Relaxed surfaces of Hf2GaSb3 (P-4m2)

Miller indices refer to the conventional cell with roughly a = 3.9 Å, c = 8.7 Å. A slab's termination, or an adsorbate's site, needn't be the most stable one. Unless it was free, the lattice is the bulk crystal's, which may come from another functional.

A (001) slab with Sb4 beyond the crystal's formula (GaHf2Sb7), relaxed in r2SCAN+rVV10:
10
Lattice="3.8919 0 0 0 3.8919 0 0 0 27.7986" pbc="T T F"
Sb 0 1.946 7.578
Sb 1.946 0 8.627
Sb 0 1.946 10.725
Hf 1.946 0 11.649
Ga 0 0 13.899
Sb 1.946 1.946 13.899
Hf 0 1.946 16.149
Sb 1.946 0 17.074
Sb 0 1.946 19.171
Sb 1.946 0 20.221

A (001) slab with Sb4 beyond the crystal's formula (Ga2Hf4Sb10), relaxed in r2SCAN+rVV10:
16
Lattice="5.504 0 0 0 5.504 0 0 0 25.6425" pbc="T T F"
Sb 4.779 1.382 7.536
Sb 0.725 4.122 7.536
Sb 1.336 1.378 9.545
Sb 4.168 4.126 9.545
Hf 4.138 1.388 10.561
Hf 1.366 4.116 10.561
Ga 0 0 12.821
Sb 2.752 0 12.796
Sb 0 2.752 12.846
Ga 2.752 2.752 12.821
Hf 1.388 1.366 15.081
Hf 4.116 4.138 15.081
Sb 4.126 1.336 16.097
Sb 1.378 4.168 16.097
Sb 1.382 0.725 18.106
Sb 4.122 4.779 18.106

A (001) slab with GaSb beyond the crystal's formula (Ga2Hf2Sb4), relaxed in r2SCAN+rVV10:
8
Lattice="3.8919 0 0 0 3.8919 0 0 0 23.6529" pbc="T T F"
Sb 1.946 1.946 7.3
Ga 0 0 7.828
Hf 0 1.946 9.752
Sb 1.946 0 10.835
Sb 0 1.946 12.818
Hf 1.946 0 13.901
Ga 0 0 15.825
Sb 1.946 1.946 16.353

A (001) slab with Sb2 beyond the crystal's formula (Ga4Hf8Sb14), relaxed in r2SCAN+rVV10:
26
Lattice="5.504 0 0 0 5.504 0 0 0 34.2953" pbc="T T F"
Sb 4.93 0.573 7.721
Sb 1.351 1.453 9.556
Sb 4.048 4.153 9.556
Hf 4.1 1.404 10.556
Hf 1.28 4.221 10.564
Sb 2.686 0.075 12.826
Ga 2.671 2.832 12.776
Sb 5.428 2.816 12.827
Ga 5.448 0.054 12.87
Hf 1.306 1.444 15.062
Hf 4.056 4.197 15.062
Sb 4.058 1.443 16.147
Sb 1.305 4.198 16.147
Sb 1.309 1.446 18.135
Sb 4.061 4.195 18.139
Hf 4.062 1.442 19.217
Hf 1.309 4.198 19.216
Sb 5.435 2.823 21.439
Sb 2.682 0.072 21.49
Ga 5.44 0.076 21.462
Ga 2.678 2.817 21.459
Hf 1.278 1.475 23.728
Hf 4.115 4.145 23.727
Sb 4.067 1.417 24.773
Sb 1.338 4.19 24.774
Sb 4.872 3.386 26.61
